Relaxed structures from a DFT study of a neutral Y atom on Al's site in clean AlN(11-20)

They can include metastable forms, forms that only their symmetry keeps from distorting, and reference structures, such as a clean host or a free molecule. Many lattices were held, and may come from another functional. Learned potentials proposed many of the starting structures, and made any amorphous part.

A slab (63 Al, 16 H, 64 N and 1 Y atoms), relaxed in r2SCAN+rVV10 with the first 32 atoms held:
144
Lattice="10.7519 0 0 0 9.9456 0 0 0 25" pbc="T T F"
H 1.041 1.994 6
H 6.417 1.994 6
H 4.335 4.48 6
H 9.71 4.48 6
H 1.041 6.966 6
H 6.417 6.966 6
H 4.335 9.453 6
H 9.71 9.453 6
H 4.064 2.213 6.469
H 9.44 2.213 6.469
H 1.312 4.699 6.469
H 6.688 4.699 6.469
H 4.064 7.186 6.469
H 9.44 7.186 6.469
H 1.312 9.672 6.469
H 6.688 9.672 6.469
Al 3.584 0 7.3
Al 8.96 0 7.3
N 3.584 1.898 7.3
N 8.96 1.898 7.3
Al 1.792 2.486 7.3
Al 7.168 2.486 7.3
N 1.792 4.385 7.3
N 7.168 4.385 7.3
Al 3.584 4.973 7.3
Al 8.96 4.973 7.3
N 3.584 6.871 7.3
N 8.96 6.871 7.3
Al 1.792 7.459 7.3
Al 7.168 7.459 7.3
N 1.792 9.357 7.3
N 7.168 9.357 7.3
Al 0.872 0.026 8.84
Al 6.247 0.026 8.84
Al 4.504 2.513 8.84
Al 9.88 2.513 8.839
Al 0.872 4.999 8.841
Al 6.247 4.999 8.842
Al 4.504 7.484 8.842
Al 9.881 7.485 8.841
N 0.91 1.914 8.863
N 6.286 1.914 8.863
N 4.465 4.401 8.866
N 9.842 4.401 8.863
N 0.911 6.887 8.865
N 6.287 6.887 8.865
N 4.465 9.373 8.863
N 9.842 9.373 8.863
Al 3.577 0.02 10.404
Al 8.952 0.021 10.402
N 3.59 1.917 10.385
N 8.966 1.917 10.384
Al 1.8 2.508 10.402
Al 7.175 2.508 10.402
N 1.787 4.404 10.387
N 7.161 4.405 10.388
Al 3.577 4.994 10.409
Al 8.952 4.994 10.403
N 3.591 6.89 10.391
N 8.966 6.89 10.387
Al 1.8 7.48 10.405
Al 7.175 7.48 10.407
N 1.786 9.376 10.387
N 7.162 9.376 10.386
Al 0.893 0.02 11.941
Al 6.269 0.018 11.942
N 0.898 1.918 11.949
N 6.274 1.916 11.947
Al 4.484 2.508 11.939
Al 9.859 2.508 11.937
N 9.854 4.404 11.948
Al 0.895 4.993 11.944
Al 6.269 4.994 11.948
Al 4.485 7.477 11.948
Al 9.86 7.479 11.943
N 9.853 9.376 11.949
N 4.477 4.404 11.958
N 0.901 6.891 11.954
N 6.276 6.891 11.956
N 4.478 9.375 11.951
Al 3.584 0.017 13.501
Al 8.955 0.018 13.498
N 3.586 1.915 13.487
N 8.957 1.917 13.487
Al 1.797 2.506 13.497
Al 7.165 2.513 13.496
N 1.8 4.402 13.492
N 7.159 4.409 13.499
Al 3.59 4.989 13.52
Al 8.954 4.99 13.498
N 3.589 6.886 13.503
N 8.963 6.887 13.494
Al 1.8 7.478 13.505
Al 7.169 7.471 13.514
N 1.793 9.375 13.492
N 7.168 9.369 13.491
Al 0.894 0.014 15.033
Al 6.262 0.005 15.028
N 0.908 1.915 15.048
N 6.268 1.902 15.037
Al 4.482 2.51 15.026
Al 9.868 2.502 15.018
N 9.874 4.402 15.035
Al 0.91 4.997 15.033
Al 9.866 7.479 15.03
N 9.85 9.376 15.047
N 4.466 4.406 15.087
Al 6.268 4.994 15.08
N 0.913 6.895 15.06
N 6.283 6.897 15.075
Al 4.486 7.465 15.05
N 4.467 9.365 15.051
Al 8.949 0.004 16.634
N 3.572 1.886 16.573
N 8.965 1.893 16.584
Al 1.805 2.506 16.635
Al 7.187 2.496 16.587
N 1.782 4.399 16.613
N 7.215 4.363 16.551
Al 8.953 4.98 16.59
N 3.6 6.882 16.64
N 8.962 6.88 16.599
N 1.788 9.354 16.609
N 7.167 9.382 16.606
Al 3.568 9.942 16.635
Al 3.598 4.982 16.715
Al 1.812 7.454 16.663
Al 7.17 7.46 16.679
Al 4.576 2.569 17.949
Al 10.007 2.592 17.935
Al 0.735 0.119 17.954
Al 6.125 0.151 17.962
Al 0.711 5.072 17.969
Al 4.678 7.596 17.973
Al 10.015 7.579 17.95
N 0.892 1.89 18.127
N 6.281 1.951 18.146
N 0.882 6.837 18.147
N 9.853 9.345 18.136
N 4.486 9.379 18.138
N 4.395 4.317 18.236
N 9.795 4.364 18.154
N 6.308 6.909 18.211
Y 6.465 4.802 18.621

A slab (63 Al, 16 H, 64 N and 1 Y atoms), relaxed in r2SCAN+rVV10 with the first 32 atoms held:
144
Lattice="10.7519 0 0 0 9.9456 0 0 0 25" pbc="T T F"
H 1.041 1.994 6
H 6.417 1.994 6
H 4.335 4.48 6
H 9.71 4.48 6
H 1.041 6.966 6
H 6.417 6.966 6
H 4.335 9.453 6
H 9.71 9.453 6
H 4.064 2.213 6.469
H 9.44 2.213 6.469
H 1.312 4.699 6.469
H 6.688 4.699 6.469
H 4.064 7.186 6.469
H 9.44 7.186 6.469
H 1.312 9.672 6.469
H 6.688 9.672 6.469
Al 3.584 0 7.3
Al 8.96 0 7.3
N 3.584 1.898 7.3
N 8.96 1.898 7.3
Al 1.792 2.486 7.3
Al 7.168 2.486 7.3
N 1.792 4.385 7.3
N 7.168 4.385 7.3
Al 3.584 4.973 7.3
Al 8.96 4.973 7.3
N 3.584 6.871 7.3
N 8.96 6.871 7.3
Al 1.792 7.459 7.3
Al 7.168 7.459 7.3
N 1.792 9.357 7.3
N 7.168 9.357 7.3
Al 0.871 0.025 8.84
Al 6.248 0.025 8.843
Al 4.505 2.512 8.839
Al 9.88 2.512 8.842
Al 0.871 4.998 8.84
Al 6.249 4.999 8.842
Al 4.505 7.485 8.84
Al 9.879 7.485 8.843
N 0.909 1.913 8.861
N 6.287 1.913 8.86
N 4.467 4.4 8.862
N 9.841 4.4 8.866
N 0.909 6.886 8.862
N 6.287 6.887 8.865
N 4.466 9.373 8.863
N 9.84 9.373 8.866
Al 3.577 0.02 10.403
Al 8.951 0.02 10.408
N 3.589 1.916 10.383
N 8.967 1.917 10.39
Al 1.798 2.505 10.4
Al 7.177 2.508 10.398
N 1.786 4.402 10.385
N 7.163 4.405 10.39
Al 3.578 4.992 10.402
Al 8.953 4.993 10.409
N 3.59 6.889 10.385
N 8.966 6.89 10.391
Al 1.798 7.479 10.402
Al 7.175 7.479 10.408
N 1.785 9.375 10.385
N 7.161 9.375 10.391
Al 0.888 0.017 11.939
N 0.892 1.914 11.943
N 6.282 1.919 11.936
Al 4.488 2.502 11.937
N 4.481 4.4 11.946
Al 0.89 4.991 11.939
Al 6.271 4.99 11.95
N 0.894 6.887 11.946
Al 4.485 7.478 11.94
Al 6.271 0.023 11.95
Al 9.855 2.503 11.951
N 9.85 4.401 11.959
N 6.276 6.887 11.957
Al 9.856 7.477 11.95
N 4.479 9.375 11.951
N 9.847 9.376 11.959
Al 3.576 0.016 13.499
Al 8.953 0.019 13.517
N 3.574 1.912 13.476
N 8.966 1.92 13.519
Al 1.799 2.503 13.483
Al 7.162 2.5 13.5
N 1.792 4.399 13.487
N 7.165 4.406 13.513
Al 3.586 4.986 13.495
Al 8.958 4.983 13.516
N 3.583 6.881 13.484
N 8.96 6.879 13.505
Al 1.791 7.47 13.496
Al 7.173 7.481 13.507
N 1.786 9.365 13.485
N 7.168 9.368 13.506
Al 0.882 0.01 15.023
N 0.944 1.908 15.038
N 6.213 1.861 14.959
Al 4.476 2.494 15.019
N 4.489 4.396 15.039
Al 0.894 4.979 15.031
N 0.899 6.875 15.045
Al 4.475 7.47 15.027
Al 9.861 7.471 15.042
Al 6.243 9.938 15.047
Al 9.907 2.494 15.055
N 9.844 4.404 15.08
Al 6.276 5.03 15.053
N 6.283 6.938 15.072
N 4.449 9.358 15.055
N 9.84 9.356 15.058
N 3.621 1.894 16.614
Al 1.849 2.467 16.625
N 1.801 4.359 16.59
Al 3.58 4.934 16.618
N 3.566 6.82 16.564
Al 1.805 7.453 16.621
N 1.773 9.349 16.575
Al 3.547 9.941 16.63
N 9.232 1.803 16.668
N 7.172 4.598 16.661
Al 8.975 5.032 16.678
N 8.974 6.933 16.651
Al 7.165 7.502 16.693
N 7.138 9.461 16.713
Al 9.014 9.892 16.701
Y 7.151 2.391 16.91
Al 0.804 0.105 17.989
Al 10.194 2.587 18.005
Al 0.781 5.068 17.961
Al 6.07 5.187 18.002
Al 4.524 7.523 17.963
Al 10.071 7.567 18.008
N 4.494 4.337 18.122
N 9.897 4.344 18.146
N 0.946 6.828 18.136
N 1.07 1.868 18.205
Al 4.48 2.534 18.16
N 6.212 6.954 18.197
N 4.298 9.257 18.154
N 9.927 9.323 18.207
Al 5.961 9.91 18.17
N 5.99 1.689 18.622

A slab (63 Al, 16 H, 64 N and 1 Y atoms), relaxed in r2SCAN+rVV10 with the first 32 atoms held:
144
Lattice="10.7519 0 0 0 9.9456 0 0 0 25" pbc="T T F"
H 1.041 1.994 6
H 6.417 1.994 6
H 4.335 4.48 6
H 9.71 4.48 6
H 1.041 6.966 6
H 6.417 6.966 6
H 4.335 9.453 6
H 9.71 9.453 6
H 4.064 2.213 6.469
H 9.44 2.213 6.469
H 1.312 4.699 6.469
H 6.688 4.699 6.469
H 4.064 7.186 6.469
H 9.44 7.186 6.469
H 1.312 9.672 6.469
H 6.688 9.672 6.469
Al 3.584 0 7.3
Al 8.96 0 7.3
N 3.584 1.898 7.3
N 8.96 1.898 7.3
Al 1.792 2.486 7.3
Al 7.168 2.486 7.3
N 1.792 4.385 7.3
N 7.168 4.385 7.3
Al 3.584 4.973 7.3
Al 8.96 4.973 7.3
N 3.584 6.871 7.3
N 8.96 6.871 7.3
Al 1.792 7.459 7.3
Al 7.168 7.459 7.3
N 1.792 9.357 7.3
N 7.168 9.357 7.3
Al 0.872 0.025 8.843
Al 6.248 0.023 8.842
Al 4.505 2.51 8.841
Al 9.88 2.511 8.845
Al 0.874 4.998 8.84
Al 6.244 5.003 8.823
Al 4.503 7.486 8.843
Al 9.88 7.484 8.845
N 0.911 1.913 8.866
N 6.286 1.909 8.862
N 4.465 4.4 8.862
N 9.846 4.399 8.86
N 0.912 6.887 8.866
N 6.285 6.89 8.864
N 4.464 9.373 8.866
N 9.84 9.373 8.868
N 7.161 4.403 10.342
Al 3.577 0.02 10.408
Al 8.952 0.019 10.413
N 3.592 1.917 10.389
N 8.965 1.917 10.398
Al 1.801 2.504 10.408
Al 7.173 2.508 10.401
N 1.796 4.402 10.383
Al 3.581 4.992 10.404
Al 8.953 4.987 10.399
N 3.592 6.888 10.392
N 8.967 6.887 10.394
Al 1.801 7.481 10.407
Al 7.176 7.478 10.407
N 1.786 9.375 10.391
N 7.161 9.372 10.39
Al 0.892 0.013 11.949
Al 6.262 0.017 11.941
N 6.264 1.9 11.943
Al 4.48 2.506 11.95
N 9.883 4.4 11.93
Al 0.897 4.996 11.928
Al 6.286 4.988 11.898
N 0.902 1.907 11.955
Al 9.868 2.504 11.953
N 4.477 4.409 11.965
N 0.901 6.892 11.955
N 6.282 6.894 11.967
Al 4.482 7.47 11.952
Al 9.86 7.475 11.952
N 4.473 9.365 11.958
N 9.852 9.37 11.962
N 7.288 4.314 13.299
Al 3.569 0.015 13.502
Al 8.979 0.014 13.525
N 3.569 1.897 13.485
N 8.999 1.898 13.523
Al 1.78 2.503 13.514
Al 7.205 2.455 13.473
N 1.735 4.399 13.493
Al 3.522 4.983 13.503
Al 9.005 4.979 13.48
N 3.583 6.89 13.511
N 8.96 6.886 13.514
Al 1.783 7.469 13.518
Al 7.177 7.531 13.512
N 1.779 9.366 13.509
N 7.173 9.431 13.506
Al 4.478 7.53 15.046
Al 0.885 0.012 15.055
Al 6.278 0.038 15.078
N 0.906 1.917 15.082
N 6.304 2.012 15.118
Al 4.424 2.449 15.058
Al 9.855 2.498 15.088
N 4.233 4.31 15.066
N 9.803 4.405 15.117
Al 0.872 4.971 15.071
N 0.896 6.872 15.073
N 6.293 7.089 15.091
Al 9.852 7.455 15.074
N 4.46 9.431 15.071
N 9.84 9.359 15.091
Y 6.323 4.87 15.152
N 3.582 6.858 16.596
N 1.786 9.344 16.611
N 3.578 1.879 16.654
N 9.01 1.882 16.69
Al 1.806 2.479 16.683
N 1.761 4.374 16.652
Al 3.527 4.962 16.672
N 8.961 6.86 16.671
Al 1.806 7.455 16.651
Al 7.189 7.515 16.712
N 7.176 9.407 16.673
Al 3.555 9.943 16.677
Al 8.973 9.942 16.705
Al 7.228 2.429 16.837
Al 9.016 4.958 16.82
N 7.317 4.28 17.041
Al 0.763 0.077 18
Al 6.073 0.063 18.038
Al 4.629 2.583 18.002
Al 10.078 2.581 18.049
Al 4.608 7.535 17.974
Al 10.044 7.556 18.012
Al 0.806 5.085 18.051
N 0.948 1.837 18.189
N 4.479 4.364 18.154
Al 6.138 5.074 18.173
N 0.938 6.858 18.172
N 6.256 6.857 18.178
N 4.437 9.292 18.161
N 9.877 9.317 18.19
N 6.225 1.814 18.254
N 9.96 4.345 18.281

A slab (63 Al, 16 H, 64 N and 1 Y atoms), relaxed in r2SCAN+rVV10 with the first 32 atoms held:
144
Lattice="10.7519 0 0 0 9.9456 0 0 0 25" pbc="T T F"
H 1.041 1.994 6
H 6.417 1.994 6
H 4.335 4.48 6
H 9.71 4.48 6
H 1.041 6.966 6
H 6.417 6.966 6
H 4.335 9.453 6
H 9.71 9.453 6
H 4.064 2.213 6.469
H 9.44 2.213 6.469
H 1.312 4.699 6.469
H 6.688 4.699 6.469
H 4.064 7.186 6.469
H 9.44 7.186 6.469
H 1.312 9.672 6.469
H 6.688 9.672 6.469
Al 3.584 0 7.3
Al 8.96 0 7.3
N 3.584 1.898 7.3
N 8.96 1.898 7.3
Al 1.792 2.486 7.3
Al 7.168 2.486 7.3
N 1.792 4.385 7.3
N 7.168 4.385 7.3
Al 3.584 4.973 7.3
Al 8.96 4.973 7.3
N 3.584 6.871 7.3
N 8.96 6.871 7.3
Al 1.792 7.459 7.3
Al 7.168 7.459 7.3
N 1.792 9.357 7.3
N 7.168 9.357 7.3
Al 0.87 0.023 8.844
Al 6.249 0.025 8.838
N 6.284 1.911 8.828
Al 4.503 2.509 8.836
Al 9.876 2.511 8.844
Al 0.87 4.999 8.844
Al 6.247 4.998 8.843
Al 4.504 7.483 8.846
Al 9.879 7.484 8.846
N 0.901 1.913 8.86
N 4.465 4.399 8.869
N 9.838 4.399 8.87
N 0.91 6.886 8.867
N 6.287 6.883 8.866
N 4.465 9.372 8.87
N 9.839 9.373 8.867
Al 3.568 0.02 10.407
Al 8.957 0.02 10.414
N 3.561 1.915 10.361
N 8.968 1.924 10.41
Al 1.798 2.511 10.389
Al 7.159 2.502 10.361
N 1.782 4.407 10.395
N 7.155 4.408 10.405
Al 3.575 4.992 10.411
Al 8.954 4.984 10.419
N 3.589 6.884 10.395
N 8.971 6.88 10.399
Al 1.799 7.474 10.412
Al 7.183 7.48 10.4
N 1.782 9.368 10.391
N 7.174 9.362 10.375
N 6.153 1.827 11.757
Al 4.437 2.497 11.915
Al 6.26 5.055 11.949
Al 9.875 7.477 11.947
N 9.871 9.359 11.946
Al 6.235 9.914 11.911
Al 0.907 0.018 11.956
N 0.96 1.915 11.951
Al 9.931 2.498 11.951
N 4.478 4.404 11.968
N 9.855 4.404 11.979
Al 0.903 4.987 11.965
N 0.911 6.882 11.971
N 6.268 6.95 11.958
Al 4.46 7.477 11.961
N 4.44 9.36 11.971
Al 3.58 0.013 13.537
N 9.239 1.818 13.529
N 3.614 1.918 13.537
Al 1.81 2.491 13.538
N 1.793 4.39 13.525
N 7.163 4.627 13.529
Al 3.586 4.974 13.534
Al 8.981 5.051 13.532
N 3.585 6.872 13.524
N 8.985 6.946 13.524
Al 1.794 7.471 13.533
Al 7.169 7.49 13.537
N 1.783 9.373 13.526
N 7.163 9.456 13.539
Al 9.034 9.908 13.536
Y 7.162 2.42 13.574
Al 0.908 0.01 15.09
N 0.971 1.91 15.129
Al 9.94 2.49 15.097
N 4.471 4.398 15.101
N 9.85 4.399 15.083
Al 0.902 4.979 15.076
Al 6.253 5.055 15.098
N 0.918 6.877 15.094
N 6.271 6.952 15.116
Al 4.455 7.469 15.081
Al 9.878 7.471 15.091
N 4.424 9.351 15.102
N 9.867 9.355 15.124
Al 4.427 2.486 15.156
Al 6.225 9.895 15.156
N 6.137 1.806 15.376
N 8.954 1.898 16.646
N 7.159 4.376 16.649
N 8.962 6.856 16.647
N 3.556 1.888 16.729
Al 1.8 2.486 16.742
N 1.787 4.38 16.66
Al 3.57 4.964 16.707
Al 8.944 4.961 16.683
N 3.583 6.857 16.661
Al 1.804 7.449 16.701
Al 7.188 7.46 16.723
N 1.786 9.343 16.669
N 7.175 9.341 16.705
Al 3.562 9.94 16.715
Al 8.949 9.941 16.701
Al 7.16 2.473 16.804
Al 0.728 0.09 18.025
Al 9.997 2.578 18.028
Al 0.725 5.069 18.013
Al 6.114 5.061 18.026
Al 4.647 7.553 18.013
Al 10.009 7.552 18.014
Al 6.121 0.11 18.06
Al 4.646 2.569 18.069
N 0.873 1.859 18.212
N 4.481 4.342 18.19
N 9.843 4.348 18.179
N 0.891 6.834 18.187
N 6.276 6.825 18.199
N 4.489 9.32 18.187
N 9.847 9.318 18.195
N 6.291 1.873 18.331

A slab (63 Al, 16 H, 64 N and 1 Y atoms), relaxed in r2SCAN+rVV10 with the first 32 atoms held:
144
Lattice="10.7519 0 0 0 9.9456 0 0 0 25" pbc="T T F"
H 1.041 1.994 6
H 6.417 1.994 6
H 4.335 4.48 6
H 9.71 4.48 6
H 1.041 6.966 6
H 6.417 6.966 6
H 4.335 9.453 6
H 9.71 9.453 6
H 4.064 2.213 6.469
H 9.44 2.213 6.469
H 1.312 4.699 6.469
H 6.688 4.699 6.469
H 4.064 7.186 6.469
H 9.44 7.186 6.469
H 1.312 9.672 6.469
H 6.688 9.672 6.469
Al 3.584 0 7.3
Al 8.96 0 7.3
N 3.584 1.898 7.3
N 8.96 1.898 7.3
Al 1.792 2.486 7.3
Al 7.168 2.486 7.3
N 1.792 4.385 7.3
N 7.168 4.385 7.3
Al 3.584 4.973 7.3
Al 8.96 4.973 7.3
N 3.584 6.871 7.3
N 8.96 6.871 7.3
Al 1.792 7.459 7.3
Al 7.168 7.459 7.3
N 1.792 9.357 7.3
N 7.168 9.357 7.3
Al 0.871 0.022 8.846
Al 6.237 0.026 8.835
Al 9.889 2.514 8.842
N 9.874 4.401 8.839
Al 0.872 5.007 8.829
Al 6.256 5 8.806
Al 9.879 7.486 8.847
N 0.913 1.907 8.866
N 6.269 1.897 8.851
Al 4.497 2.514 8.85
N 4.457 4.412 8.887
N 0.913 6.894 8.87
N 6.289 6.898 8.883
Al 4.497 7.479 8.855
N 4.456 9.365 8.873
N 9.84 9.371 8.869
N 7.284 4.315 10.186
Al 3.558 0.024 10.406
Al 8.974 0.024 10.421
N 3.568 1.905 10.381
N 9.001 1.906 10.406
Al 1.78 2.51 10.416
Al 7.205 2.458 10.368
N 1.722 4.406 10.388
Al 3.499 4.989 10.413
Al 8.997 4.987 10.374
N 3.585 6.896 10.416
N 8.962 6.895 10.405
Al 1.785 7.48 10.426
Al 7.181 7.549 10.412
N 1.77 9.374 10.407
N 7.167 9.441 10.395
Al 0.89 0.021 11.973
Al 6.267 0.039 11.978
N 0.902 1.923 11.983
N 6.275 2.003 11.992
Al 4.405 2.455 11.976
Al 9.857 2.508 11.978
N 4.196 4.311 11.986
N 9.82 4.413 11.991
Y 6.271 4.917 11.997
Al 0.873 4.987 11.979
N 0.894 6.886 11.982
N 6.275 7.124 11.989
Al 4.457 7.549 11.974
Al 9.851 7.47 11.977
N 4.449 9.443 11.981
N 9.849 9.369 11.983
Al 8.98 0.021 13.55
N 8.998 1.903 13.546
N 3.581 6.892 13.527
N 8.957 6.892 13.545
Al 1.781 7.477 13.542
N 1.776 9.372 13.533
Al 3.564 0.021 13.56
N 3.564 1.903 13.567
Al 1.776 2.507 13.555
Al 7.203 2.453 13.621
N 1.727 4.404 13.565
Al 3.507 4.985 13.565
Al 9.006 4.985 13.615
Al 7.177 7.546 13.569
N 7.172 9.44 13.558
N 7.298 4.308 13.801
Al 0.888 0.013 15.086
Al 6.257 0.019 15.112
N 0.906 1.91 15.113
N 6.268 1.902 15.15
Al 4.482 2.506 15.092
Al 9.869 2.507 15.104
N 4.472 4.413 15.1
Al 0.893 4.998 15.122
N 0.906 6.896 15.106
N 6.288 6.894 15.11
Al 4.484 7.467 15.08
Al 9.859 7.476 15.097
N 4.465 9.366 15.1
N 9.844 9.372 15.111
N 9.878 4.405 15.165
Al 6.288 4.984 15.183
Al 3.568 0.008 16.696
Al 8.945 0.007 16.708
N 3.587 1.904 16.663
N 8.96 1.904 16.673
Al 1.808 2.49 16.705
Al 7.178 2.492 16.741
N 1.803 4.387 16.676
Al 3.577 4.976 16.713
Al 8.951 4.973 16.744
N 3.586 6.87 16.653
N 8.959 6.871 16.672
Al 1.808 7.467 16.698
Al 7.179 7.464 16.72
N 1.792 9.36 16.653
N 7.164 9.357 16.675
N 7.167 4.389 16.759
Al 0.741 0.104 18.016
Al 6.105 0.099 18.035
Al 4.635 2.588 18.032
Al 10.024 2.591 18.034
Al 0.75 5.077 18.038
Al 4.627 7.571 18.016
Al 10.022 7.566 18.023
Al 6.103 5.087 18.089
N 0.905 1.869 18.194
N 6.266 1.863 18.223
N 4.469 4.357 18.211
N 9.871 4.357 18.227
N 0.905 6.848 18.189
N 6.26 6.858 18.211
N 4.465 9.336 18.189
N 9.858 9.332 18.192
